Relaxed structures from a DFT study of MoF6 adsorbed on AlN(0001), with NH2 on three in four of the top Al atoms and NH3 on the rest

They can include metastable forms and reference structures, such as a clean host or a free molecule. Learned potentials proposed many of the starting structures, and made any amorphous part.

A slab (Al48F6H36MoN60), relaxed in r2SCAN+rVV10 with the first 57 atoms held:
151
Lattice="10.7517 0 0 -5.3759 9.3113 0 0 0 33" pbc="T T F"
H 1.787 0.009 5
H -0.886 1.552 5
H 1.786 3.095 5
H 7.163 3.113 5
H 4.49 4.656 5
H 1.787 6.216 5
H 7.163 6.199 5
H -0.885 7.759 5
H 1.787 9.303 5
N 7.169 0.002 6.022
N 4.48 1.552 6.023
N 9.854 1.552 6.022
N 1.793 3.106 6.022
N 7.169 3.103 6.022
N -0.896 4.656 6.023
N 4.478 4.656 6.022
N -3.583 6.209 6.023
N 1.793 6.206 6.022
N -0.897 7.76 6.023
N 4.48 7.759 6.023
N -3.583 9.31 6.023
Al 3.621 0.063 6.587
Al 0.896 1.552 6.617
Al 6.199 1.552 6.587
Al 3.62 3.041 6.587
Al -1.755 3.167 6.587
Al 0.823 4.656 6.587
Al 6.272 4.656 6.617
Al -1.755 6.144 6.587
Al 3.62 6.271 6.587
Al 0.896 7.76 6.617
Al 6.199 7.759 6.587
Al 3.621 9.248 6.587
N 3.584 0 8.482
N 8.96 0 8.482
N 0.896 1.552 8.482
N 6.272 1.552 8.482
N -1.792 3.104 8.482
N 3.584 3.104 8.482
N 0.896 4.656 8.482
N 6.272 4.656 8.482
N -1.792 6.207 8.482
N 3.584 6.207 8.482
N -4.48 7.759 8.482
N 0.896 7.759 8.482
Al 1.792 0 9.07
Al 7.168 0 9.07
Al -0.896 1.552 9.07
Al 4.48 1.552 9.07
Al 1.792 3.104 9.07
Al 7.168 3.104 9.07
Al -0.896 4.656 9.07
Al 4.48 4.656 9.07
Al -3.584 6.207 9.07
Al 1.792 6.207 9.07
Al -0.896 7.759 9.07
Al 4.48 7.759 9.07
N 1.791 0.008 10.945
N 7.163 6.202 10.945
N -0.889 7.757 10.946
N -0.893 1.55 10.951
N 4.481 1.554 10.957
N 1.786 3.103 10.951
N 7.169 3.108 10.952
N -0.894 4.654 10.959
N 4.483 4.651 10.951
N 1.793 6.212 10.951
N 4.478 7.759 10.958
N 1.787 9.31 10.951
Al 8.954 0.005 11.564
Al 0.895 1.554 11.582
Al 6.277 1.556 11.567
Al 3.575 3.106 11.568
Al 8.96 3.098 11.568
Al 0.902 4.661 11.569
Al 6.271 4.654 11.582
Al -1.797 6.212 11.554
Al 3.584 6.198 11.565
Al -4.471 7.762 11.55
Al 0.898 7.758 11.582
Al -1.792 9.305 11.553
N -1.804 6.213 13.43
N 3.597 6.192 13.449
N -4.467 7.767 13.424
N -1.79 9.299 13.427
N 3.573 9.31 13.447
N 0.893 1.554 13.461
N 6.274 1.563 13.452
N -1.783 3.097 13.455
N 3.564 3.098 13.452
N 0.901 4.675 13.454
N 6.271 4.655 13.46
N 0.899 7.757 13.461
Al 4.474 1.544 13.973
Al -0.899 4.666 13.976
Al 4.49 7.758 13.956
Al 1.8 0.005 14.062
Al 7.156 0.004 14.085
Al 9.856 1.538 14.089
Al 1.768 3.11 14.088
Al 7.177 3.113 14.09
Al 4.486 4.632 14.086
Al 1.812 6.224 14.089
Al 7.16 6.213 14.062
Al -0.896 7.752 14.064
N 1.873 0.113 15.918
N 7.027 0.062 15.927
N 9.871 1.41 15.937
N 4.419 1.469 15.904
N 1.577 3.175 15.928
N 7.293 3.207 15.933
N 4.524 4.441 15.925
N -0.942 4.76 15.906
N 7.035 6.22 15.922
N 1.945 6.348 15.932
N -0.844 7.643 15.923
N 4.592 7.75 15.875
H 5.201 0.888 16.227
H 3.512 1.028 16.174
H -1.84 4.38 16.224
H -0.868 5.766 16.174
H 5.419 7.178 16.153
H -0.019 8.143 16.248
H 4.723 8.71 16.206
H 1.046 0.603 16.252
H 4.511 2.42 16.274
H -0.171 4.204 16.285
H 7.037 5.258 16.257
H 3.727 7.37 16.264
H 7.17 0.934 16.416
H 7.985 2.658 16.423
H 1.766 4.06 16.38
H 3.663 4.177 16.384
H 2.62 5.79 16.435
H -2.973 6.671 16.44
H -1.61 8.088 16.415
H -3.517 8.555 16.436
H 9.093 1.048 16.467
H -0.355 2.083 16.48
H 1.9 2.426 16.525
H 6.449 3.296 16.483
H 5.016 5.089 16.523
H 1.138 6.501 16.521
H 1.987 8.603 16.489
F 4.096 6.311 18.533
F 3.397 8.812 18.501
F 5.911 8.177 18.576
Mo 4.445 7.769 19.622
F 2.953 7.364 20.613
F 5.49 6.725 20.709
F 4.784 9.23 20.677

A slab (Al48F6H36MoN60), relaxed in r2SCAN+rVV10 with the first 57 atoms held:
151
Lattice="10.7517 0 0 -5.3759 9.3113 0 0 0 33" pbc="T T F"
H 1.787 0.009 5
H -0.886 1.552 5
H 1.786 3.095 5
H 7.163 3.113 5
H 4.49 4.656 5
H 1.787 6.216 5
H 7.163 6.199 5
H -0.885 7.759 5
H 1.787 9.303 5
N 7.169 0.002 6.022
N 4.48 1.552 6.023
N 9.854 1.552 6.022
N 1.793 3.106 6.022
N 7.169 3.103 6.022
N -0.896 4.656 6.023
N 4.478 4.656 6.022
N -3.583 6.209 6.023
N 1.793 6.206 6.022
N -0.897 7.76 6.023
N 4.48 7.759 6.023
N -3.583 9.31 6.023
Al 3.621 0.063 6.587
Al 0.896 1.552 6.617
Al 6.199 1.552 6.587
Al 3.62 3.041 6.587
Al -1.755 3.167 6.587
Al 0.823 4.656 6.587
Al 6.272 4.656 6.617
Al -1.755 6.144 6.587
Al 3.62 6.271 6.587
Al 0.896 7.76 6.617
Al 6.199 7.759 6.587
Al 3.621 9.248 6.587
N 3.584 0 8.482
N 8.96 0 8.482
N 0.896 1.552 8.482
N 6.272 1.552 8.482
N -1.792 3.104 8.482
N 3.584 3.104 8.482
N 0.896 4.656 8.482
N 6.272 4.656 8.482
N -1.792 6.207 8.482
N 3.584 6.207 8.482
N -4.48 7.759 8.482
N 0.896 7.759 8.482
Al 1.792 0 9.07
Al 7.168 0 9.07
Al -0.896 1.552 9.07
Al 4.48 1.552 9.07
Al 1.792 3.104 9.07
Al 7.168 3.104 9.07
Al -0.896 4.656 9.07
Al 4.48 4.656 9.07
Al -3.584 6.207 9.07
Al 1.792 6.207 9.07
Al -0.896 7.759 9.07
Al 4.48 7.759 9.07
N 1.79 0.007 10.945
N 7.162 6.203 10.946
N -0.889 7.757 10.946
N 7.165 -0.001 10.951
N -0.893 1.549 10.952
N 4.481 1.555 10.957
N 1.787 3.103 10.951
N 7.168 3.108 10.953
N -0.895 4.654 10.957
N 4.484 4.652 10.952
N 1.795 6.211 10.95
N 4.478 7.759 10.958
Al -1.799 6.21 11.55
Al -1.794 9.306 11.549
Al 8.955 0.003 11.567
Al 0.895 1.554 11.583
Al 6.277 1.556 11.567
Al 3.576 3.108 11.569
Al 8.96 3.097 11.568
Al 0.902 4.661 11.567
Al 6.271 4.654 11.585
Al 3.586 6.199 11.569
Al -4.474 7.762 11.554
Al 0.9 7.759 11.576
N -1.804 6.212 13.424
N -4.47 7.768 13.429
N -1.792 9.301 13.424
N 0.896 1.554 13.461
N 6.274 1.561 13.453
N -1.784 3.097 13.453
N 3.564 3.099 13.454
N 0.899 4.676 13.451
N 6.271 4.654 13.465
N 3.598 6.193 13.454
N 0.901 7.759 13.453
N 3.574 9.308 13.453
Al 4.473 1.545 13.973
Al -0.901 4.666 13.973
Al -0.894 7.752 14.036
Al 4.49 7.757 13.976
Al 1.799 0.005 14.064
Al 7.155 0.004 14.082
Al 9.859 1.54 14.09
Al 1.767 3.112 14.089
Al 7.178 3.111 14.093
Al 4.486 4.632 14.09
Al 1.808 6.224 14.085
Al 7.161 6.214 14.066
N 7.044 0.031 15.93
N 1.87 0.121 15.921
N 9.876 1.382 15.932
N 4.404 1.481 15.904
N 1.572 3.177 15.927
N 7.293 3.2 15.937
N 4.53 4.444 15.931
N -0.953 4.746 15.906
N 7.034 6.223 15.922
N 1.954 6.352 15.924
N -0.847 7.673 15.892
N 4.594 7.748 15.907
H 1.022 0.587 16.24
H 3.486 1.059 16.169
H -1.85 4.345 16.212
H -0.894 5.738 16.197
H 5.427 7.176 16.171
H 4.717 8.717 16.224
H 5.154 0.887 16.261
H 4.508 2.432 16.269
H -0.175 4.194 16.279
H 7.079 5.26 16.251
H 3.728 7.362 16.291
H 0.005 8.092 16.253
H 9.045 1.058 16.405
H 7.946 2.607 16.427
H 1.771 4.05 16.395
H 3.681 4.185 16.413
H 2.644 5.758 16.364
H -2.995 6.7 16.447
H -1.596 8.133 16.393
H 7.098 0.875 16.481
H -0.395 2.076 16.488
H 1.863 2.411 16.52
H 6.443 3.312 16.474
H 5.059 5.081 16.51
H 1.155 6.421 16.539
H 1.963 8.537 16.467
H -3.482 8.574 16.456
F 0.066 6.694 18.553
F -2.271 7.824 18.617
F -0.146 9.292 18.567
Mo -0.751 7.929 19.665
F 0.794 8.056 20.646
F -1.393 6.567 20.71
F -1.559 9.161 20.763

A slab (Al48F6H36MoN60), relaxed in r2SCAN+rVV10 with the first 57 atoms held:
151
Lattice="10.7517 0 0 -5.3759 9.3113 0 0 0 33" pbc="T T F"
H 1.787 0.009 5
H -0.886 1.552 5
H 1.786 3.095 5
H 7.163 3.113 5
H 4.49 4.656 5
H 1.787 6.216 5
H 7.163 6.199 5
H -0.885 7.759 5
H 1.787 9.303 5
N 7.169 0.002 6.022
N 4.48 1.552 6.023
N 9.854 1.552 6.022
N 1.793 3.106 6.022
N 7.169 3.103 6.022
N -0.896 4.656 6.023
N 4.478 4.656 6.022
N -3.583 6.209 6.023
N 1.793 6.206 6.022
N -0.897 7.76 6.023
N 4.48 7.759 6.023
N -3.583 9.31 6.023
Al 3.621 0.063 6.587
Al 0.896 1.552 6.617
Al 6.199 1.552 6.587
Al 3.62 3.041 6.587
Al -1.755 3.167 6.587
Al 0.823 4.656 6.587
Al 6.272 4.656 6.617
Al -1.755 6.144 6.587
Al 3.62 6.271 6.587
Al 0.896 7.76 6.617
Al 6.199 7.759 6.587
Al 3.621 9.248 6.587
N 3.584 0 8.482
N 8.96 0 8.482
N 0.896 1.552 8.482
N 6.272 1.552 8.482
N -1.792 3.104 8.482
N 3.584 3.104 8.482
N 0.896 4.656 8.482
N 6.272 4.656 8.482
N -1.792 6.207 8.482
N 3.584 6.207 8.482
N -4.48 7.759 8.482
N 0.896 7.759 8.482
Al 1.792 0 9.07
Al 7.168 0 9.07
Al -0.896 1.552 9.07
Al 4.48 1.552 9.07
Al 1.792 3.104 9.07
Al 7.168 3.104 9.07
Al -0.896 4.656 9.07
Al 4.48 4.656 9.07
Al -3.584 6.207 9.07
Al 1.792 6.207 9.07
Al -0.896 7.759 9.07
Al 4.48 7.759 9.07
N 1.791 0.007 10.947
N 7.163 6.204 10.945
N -0.889 7.757 10.947
N -0.893 1.549 10.953
N 4.481 1.553 10.957
N 1.786 3.103 10.951
N 7.169 3.107 10.951
N -0.895 4.654 10.958
N 4.482 4.651 10.95
N 1.793 6.213 10.95
N 4.478 7.76 10.957
N 1.788 9.309 10.953
Al 8.953 0.004 11.569
Al 0.895 1.553 11.584
Al 6.277 1.555 11.568
Al 3.575 3.104 11.563
Al 8.96 3.097 11.568
Al 0.903 4.661 11.568
Al 6.272 4.654 11.575
Al -1.797 6.212 11.553
Al 3.584 6.201 11.563
Al -4.474 7.762 11.554
Al 0.898 7.759 11.585
Al -1.793 9.304 11.555
N 3.563 3.096 13.446
N -1.804 6.211 13.429
N 3.596 6.196 13.446
N -4.47 7.764 13.429
N -1.79 9.299 13.431
N 0.895 1.553 13.464
N 6.273 1.563 13.453
N -1.785 3.097 13.453
N 0.902 4.674 13.453
N 6.272 4.654 13.451
N 0.898 7.758 13.463
N 3.573 9.308 13.454
Al 4.472 1.545 13.977
Al -0.898 4.664 13.974
Al 4.489 7.757 13.973
Al 1.799 0.002 14.066
Al 7.155 0.004 14.094
Al 9.857 1.539 14.091
Al 1.769 3.11 14.088
Al 7.175 3.114 14.083
Al 4.484 4.632 14.058
Al 1.811 6.224 14.091
Al 7.16 6.209 14.059
Al -0.897 7.75 14.065
N 1.869 0.089 15.925
N 7.01 0.057 15.936
N 9.876 1.403 15.935
N 4.418 1.454 15.91
N 1.598 3.156 15.928
N 7.289 3.196 15.928
N 4.521 4.463 15.893
N -0.925 4.758 15.906
N 7.047 6.203 15.921
N 1.953 6.354 15.931
N -0.851 7.631 15.923
N 4.579 7.747 15.904
H 5.206 0.868 16.216
H 3.515 1.007 16.18
H -1.817 4.382 16.239
H -0.852 5.768 16.169
H 5.404 7.185 16.193
H 4.694 8.714 16.226
H 1.026 0.559 16.25
H 4.51 2.387 16.314
H -0.148 4.207 16.278
H 7.025 5.242 16.256
H 3.71 7.355 16.28
H -0.027 8.132 16.25
H 7.173 0.92 16.433
H 9.066 1.076 16.44
H 8.006 2.67 16.407
H 1.794 4.008 16.433
H 3.692 4.151 16.377
H 2.599 5.743 16.411
H -2.937 6.629 16.425
H -1.617 8.076 16.415
H -3.521 8.511 16.41
H -0.358 2.078 16.483
H 1.871 2.373 16.507
H 6.464 3.269 16.506
H 5.037 5.092 16.491
H 1.136 6.48 16.513
H 1.964 8.579 16.477
F 5.505 3.541 18.589
F 3 4.226 18.6
F 4.826 6.046 18.61
Mo 4.454 4.594 19.694
F 4.051 3.13 20.719
F 5.919 4.974 20.727
F 3.398 5.651 20.762

A slab (Al48F6H36MoN60), relaxed in r2SCAN+rVV10 with the first 57 atoms held:
151
Lattice="10.7517 0 0 -5.3759 9.3113 0 0 0 33" pbc="T T F"
H 1.787 0.009 5
H -0.886 1.552 5
H 1.786 3.095 5
H 7.163 3.113 5
H 4.49 4.656 5
H 1.787 6.216 5
H 7.163 6.199 5
H -0.885 7.759 5
H 1.787 9.303 5
N 7.169 0.002 6.022
N 4.48 1.552 6.023
N 9.854 1.552 6.022
N 1.793 3.106 6.022
N 7.169 3.103 6.022
N -0.896 4.656 6.023
N 4.478 4.656 6.022
N -3.583 6.209 6.023
N 1.793 6.206 6.022
N -0.897 7.76 6.023
N 4.48 7.759 6.023
N -3.583 9.31 6.023
Al 3.621 0.063 6.587
Al 0.896 1.552 6.617
Al 6.199 1.552 6.587
Al 3.62 3.041 6.587
Al -1.755 3.167 6.587
Al 0.823 4.656 6.587
Al 6.272 4.656 6.617
Al -1.755 6.144 6.587
Al 3.62 6.271 6.587
Al 0.896 7.76 6.617
Al 6.199 7.759 6.587
Al 3.621 9.248 6.587
N 3.584 0 8.482
N 8.96 0 8.482
N 0.896 1.552 8.482
N 6.272 1.552 8.482
N -1.792 3.104 8.482
N 3.584 3.104 8.482
N 0.896 4.656 8.482
N 6.272 4.656 8.482
N -1.792 6.207 8.482
N 3.584 6.207 8.482
N -4.48 7.759 8.482
N 0.896 7.759 8.482
Al 1.792 0 9.07
Al 7.168 0 9.07
Al -0.896 1.552 9.07
Al 4.48 1.552 9.07
Al 1.792 3.104 9.07
Al 7.168 3.104 9.07
Al -0.896 4.656 9.07
Al 4.48 4.656 9.07
Al -3.584 6.207 9.07
Al 1.792 6.207 9.07
Al -0.896 7.759 9.07
Al 4.48 7.759 9.07
N 1.791 0.006 10.945
N 7.163 6.203 10.947
N -0.889 7.757 10.947
N -0.894 1.549 10.951
N 4.481 1.553 10.957
N 1.787 3.104 10.95
N 7.168 3.108 10.953
N -0.895 4.655 10.957
N 4.484 4.652 10.95
N 1.794 6.213 10.951
N 4.478 7.759 10.958
N 1.788 9.31 10.953
Al 8.954 0.002 11.568
Al 0.894 1.553 11.576
Al 6.278 1.555 11.569
Al 3.578 3.107 11.563
Al 8.96 3.098 11.568
Al 0.901 4.663 11.563
Al 6.271 4.654 11.584
Al -1.797 6.211 11.555
Al 3.585 6.199 11.568
Al -4.474 7.761 11.553
Al 0.898 7.76 11.584
Al -1.793 9.304 11.554
N 3.568 3.099 13.446
N 0.9 4.677 13.446
N -1.803 6.212 13.43
N -4.471 7.767 13.429
N -1.793 9.3 13.429
N 0.895 1.553 13.452
N 6.275 1.562 13.454
N -1.783 3.097 13.453
N 6.27 4.654 13.463
N 3.597 6.192 13.454
N 0.898 7.76 13.464
N 3.575 9.308 13.454
Al 4.473 1.544 13.973
Al -0.898 4.665 13.977
Al 4.489 7.756 13.974
Al 1.797 0.006 14.059
Al 7.157 0.005 14.091
Al 9.861 1.54 14.083
Al 1.77 3.112 14.06
Al 7.178 3.113 14.095
Al 4.485 4.63 14.09
Al 1.809 6.224 14.088
Al 7.16 6.212 14.064
Al -0.898 7.752 14.066
N 1.847 0.104 15.921
N 7.031 0.053 15.936
N 9.871 1.4 15.928
N 4.421 1.468 15.904
N 1.604 3.16 15.895
N 7.299 3.21 15.937
N 4.526 4.438 15.93
N -0.949 4.756 15.91
N 7.033 6.229 15.923
N 1.938 6.348 15.929
N -0.858 7.645 15.925
N 4.584 7.728 15.906
H 5.203 0.884 16.223
H 3.524 1.034 16.195
H -1.85 4.365 16.217
H 7.054 5.264 16.247
H -0.886 5.762 16.18
H 5.422 7.159 16.168
H 4.703 8.686 16.244
H 1.023 0.6 16.256
H 4.517 2.414 16.284
H -0.184 4.211 16.31
H 3.716 7.328 16.277
H -0.03 8.137 16.253
H 7.157 0.913 16.447
H 9.066 1.025 16.408
H 7.968 2.633 16.424
H 1.747 4.027 16.391
H 3.675 4.175 16.406
H 2.577 5.739 16.42
H -2.952 6.671 16.416
H -1.621 8.1 16.411
H -3.544 8.535 16.422
H -0.403 2.072 16.512
H 1.883 2.389 16.485
H 6.452 3.31 16.48
H 5.04 5.081 16.517
H 1.124 6.488 16.512
H 1.971 8.572 16.48
F 2.931 2.174 18.577
F 0.372 2.584 18.64
F 2.016 4.589 18.601
Mo 1.797 3.109 19.7
F 1.584 1.617 20.743
F 3.232 3.65 20.712
F 0.66 4.066 20.773

A slab (Al48F6H36MoN60), relaxed in r2SCAN+rVV10 with the first 57 atoms held:
151
Lattice="10.7517 0 0 -5.3759 9.3113 0 0 0 33" pbc="T T F"
H 1.787 0.009 5
H -0.886 1.552 5
H 1.786 3.095 5
H 7.163 3.113 5
H 4.49 4.656 5
H 1.787 6.216 5
H 7.163 6.199 5
H -0.885 7.759 5
H 1.787 9.303 5
N 7.169 0.002 6.022
N 4.48 1.552 6.023
N 9.854 1.552 6.022
N 1.793 3.106 6.022
N 7.169 3.103 6.022
N -0.896 4.656 6.023
N 4.478 4.656 6.022
N -3.583 6.209 6.023
N 1.793 6.206 6.022
N -0.897 7.76 6.023
N 4.48 7.759 6.023
N -3.583 9.31 6.023
Al 3.621 0.063 6.587
Al 0.896 1.552 6.617
Al 6.199 1.552 6.587
Al 3.62 3.041 6.587
Al -1.755 3.167 6.587
Al 0.823 4.656 6.587
Al 6.272 4.656 6.617
Al -1.755 6.144 6.587
Al 3.62 6.271 6.587
Al 0.896 7.76 6.617
Al 6.199 7.759 6.587
Al 3.621 9.248 6.587
N 3.584 0 8.482
N 8.96 0 8.482
N 0.896 1.552 8.482
N 6.272 1.552 8.482
N -1.792 3.104 8.482
N 3.584 3.104 8.482
N 0.896 4.656 8.482
N 6.272 4.656 8.482
N -1.792 6.207 8.482
N 3.584 6.207 8.482
N -4.48 7.759 8.482
N 0.896 7.759 8.482
Al 1.792 0 9.07
Al 7.168 0 9.07
Al -0.896 1.552 9.07
Al 4.48 1.552 9.07
Al 1.792 3.104 9.07
Al 7.168 3.104 9.07
Al -0.896 4.656 9.07
Al 4.48 4.656 9.07
Al -3.584 6.207 9.07
Al 1.792 6.207 9.07
Al -0.896 7.759 9.07
Al 4.48 7.759 9.07
N 1.791 0.008 10.944
N 7.163 6.202 10.945
N -0.889 7.757 10.946
N -0.893 1.55 10.952
N 4.481 1.554 10.957
N 1.787 3.104 10.951
N 7.169 3.108 10.952
N -0.895 4.654 10.958
N 4.483 4.651 10.951
N 1.793 6.212 10.951
N 4.478 7.758 10.958
N 1.788 9.309 10.952
Al 8.954 0.003 11.562
Al 0.895 1.555 11.579
Al 6.278 1.556 11.567
Al 3.576 3.107 11.568
Al 8.96 3.099 11.568
Al 0.902 4.662 11.569
Al 6.27 4.654 11.583
Al -1.797 6.212 11.554
Al 3.584 6.197 11.568
Al -4.472 7.762 11.551
Al 0.898 7.758 11.584
Al -1.793 9.305 11.553
N -1.802 6.214 13.429
N -4.467 7.768 13.424
N -1.793 9.3 13.428
N 3.575 9.308 13.448
N 0.892 1.555 13.457
N 6.275 1.562 13.451
N -1.783 3.098 13.455
N 3.564 3.097 13.452
N 0.9 4.675 13.454
N 6.271 4.654 13.461
N 3.596 6.191 13.451
N 0.898 7.758 13.463
Al 4.475 1.544 13.971
Al -0.899 4.668 13.978
Al 4.491 7.755 13.962
Al 1.796 0.006 14.058
Al 7.157 0.004 14.081
Al 9.855 1.538 14.075
Al 1.768 3.11 14.084
Al 7.175 3.114 14.096
Al 4.486 4.631 14.091
Al 1.811 6.223 14.096
Al 7.162 6.213 14.061
Al -0.897 7.753 14.064
N 1.854 0.124 15.915
N 7.058 0.063 15.927
N 9.858 1.444 15.929
N 4.427 1.473 15.904
N 1.576 3.185 15.925
N 7.302 3.211 15.936
N 4.523 4.429 15.928
N -0.956 4.766 15.908
N 7.025 6.223 15.916
N 1.934 6.35 15.934
N -0.853 7.655 15.922
N 4.605 7.721 15.88
H 5.43 7.125 16.134
H 5.209 0.898 16.234
H 3.526 1.032 16.182
H -1.857 4.374 16.216
H -0.894 5.772 16.177
H 1.075 0.677 16.262
H 4.519 2.431 16.264
H 1.74 4.092 16.344
H -0.187 4.224 16.305
H 7.052 5.263 16.255
H 3.742 7.35 16.281
H -0.027 8.143 16.261
H 4.771 8.655 16.252
H 7.189 0.924 16.437
H 7.978 2.63 16.411
H 3.654 4.19 16.384
H -3.013 6.702 16.45
H -1.621 8.097 16.412
H 9.173 0.966 16.497
H -0.369 2.117 16.474
H 1.94 2.472 16.543
H 6.46 3.303 16.489
H 5.023 5.073 16.526
H 2.608 5.809 16.455
H 1.126 6.514 16.519
H -3.563 8.584 16.461
H 1.987 8.588 16.485
F 3.421 8.953 18.436
F 4.042 6.417 18.524
F 5.906 8.237 18.574
Mo 4.408 7.882 19.613
F 10.16 0.051 20.631
F 2.873 7.511 20.551
F 5.395 6.831 20.755

A slab (Al48F6H36MoN60), relaxed in r2SCAN+rVV10 with the first 57 atoms held:
151
Lattice="10.7517 0 0 -5.3759 9.3113 0 0 0 33" pbc="T T F"
H 1.787 0.009 5
H -0.886 1.552 5
H 1.786 3.095 5
H 7.163 3.113 5
H 4.49 4.656 5
H 1.787 6.216 5
H 7.163 6.199 5
H -0.885 7.759 5
H 1.787 9.303 5
N 7.169 0.002 6.022
N 4.48 1.552 6.023
N 9.854 1.552 6.022
N 1.793 3.106 6.022
N 7.169 3.103 6.022
N -0.896 4.656 6.023
N 4.478 4.656 6.022
N -3.583 6.209 6.023
N 1.793 6.206 6.022
N -0.897 7.76 6.023
N 4.48 7.759 6.023
N -3.583 9.31 6.023
Al 3.621 0.063 6.587
Al 0.896 1.552 6.617
Al 6.199 1.552 6.587
Al 3.62 3.041 6.587
Al -1.755 3.167 6.587
Al 0.823 4.656 6.587
Al 6.272 4.656 6.617
Al -1.755 6.144 6.587
Al 3.62 6.271 6.587
Al 0.896 7.76 6.617
Al 6.199 7.759 6.587
Al 3.621 9.248 6.587
N 3.584 0 8.482
N 8.96 0 8.482
N 0.896 1.552 8.482
N 6.272 1.552 8.482
N -1.792 3.104 8.482
N 3.584 3.104 8.482
N 0.896 4.656 8.482
N 6.272 4.656 8.482
N -1.792 6.207 8.482
N 3.584 6.207 8.482
N -4.48 7.759 8.482
N 0.896 7.759 8.482
Al 1.792 0 9.07
Al 7.168 0 9.07
Al -0.896 1.552 9.07
Al 4.48 1.552 9.07
Al 1.792 3.104 9.07
Al 7.168 3.104 9.07
Al -0.896 4.656 9.07
Al 4.48 4.656 9.07
Al -3.584 6.207 9.07
Al 1.792 6.207 9.07
Al -0.896 7.759 9.07
Al 4.48 7.759 9.07
N 1.789 0.007 10.945
N 1.796 6.21 10.949
N 7.162 6.202 10.946
N -0.89 7.758 10.945
N 7.165 0 10.951
N -0.893 1.55 10.952
N 4.48 1.555 10.957
N 1.787 3.103 10.951
N 7.168 3.108 10.953
N -0.895 4.654 10.956
N 4.484 4.651 10.953
N 4.478 7.758 10.958
Al -1.799 6.21 11.549
Al -1.795 9.308 11.549
Al 8.957 0.003 11.566
Al 0.895 1.555 11.584
Al 6.276 1.556 11.566
Al 3.575 3.108 11.571
Al 8.959 3.097 11.569
Al 0.902 4.66 11.567
Al 6.271 4.654 11.588
Al 3.587 6.199 11.57
Al -4.474 7.762 11.556
Al 0.902 7.757 11.57
N -1.802 6.215 13.424
N -4.47 7.768 13.431
N 0.904 7.757 13.445
N -1.792 9.303 13.424
N 0.895 1.555 13.461
N 6.272 1.56 13.454
N -1.785 3.097 13.453
N 3.564 3.099 13.457
N 0.897 4.676 13.45
N 6.273 4.654 13.468
N 3.597 6.194 13.456
N 3.575 9.307 13.451
Al 4.473 1.544 13.98
Al -0.902 4.667 13.973
Al -0.89 7.756 14.024
Al 4.49 7.756 13.98
Al 1.798 0.005 14.066
Al 7.156 0.002 14.066
Al 9.86 1.541 14.092
Al 1.765 3.112 14.093
Al 7.177 3.109 14.096
Al 4.486 4.632 14.095
Al -3.589 6.216 14.07
Al 1.806 6.222 14.084
N 7.078 0.011 15.919
N 1.872 0.145 15.916
N 9.866 1.373 15.931
N 4.383 1.485 15.911
N 1.565 3.184 15.928
N 7.285 3.187 15.939
N 4.529 4.447 15.934
N -0.964 4.727 15.907
N 7.035 6.219 15.921
N 1.961 6.343 15.924
N -0.827 7.702 15.875
N 4.601 7.751 15.91
H 1.009 0.583 16.234
H 3.442 1.087 16.152
H -1.859 4.313 16.206
H -0.913 5.704 16.229
H 5.434 7.177 16.171
H 4.728 8.72 16.226
H 5.089 0.869 16.305
H 4.501 2.434 16.278
H -0.182 4.173 16.275
H 7.098 5.263 16.265
H 2.69 5.764 16.32
H 3.742 7.369 16.311
H 0.055 7.978 16.29
H 9.026 1.041 16.385
H 7.918 2.579 16.436
H 1.768 4.054 16.401
H 3.687 4.183 16.426
H -1.546 8.135 16.437
H 7.014 0.827 16.509
H -0.427 2.069 16.503
H 1.833 2.413 16.524
H 6.434 3.321 16.469
H 5.069 5.076 16.514
H -3.048 6.736 16.477
H 1.958 8.498 16.45
H -3.415 8.631 16.493
H 1.181 6.337 16.568
F -0.008 6.52 18.47
F -2.278 7.799 18.539
F -0.07 9.136 18.514
Mo -0.754 7.797 19.617
F -1.501 6.455 20.62
F 0.814 7.839 20.573
F -1.495 9.061 20.735
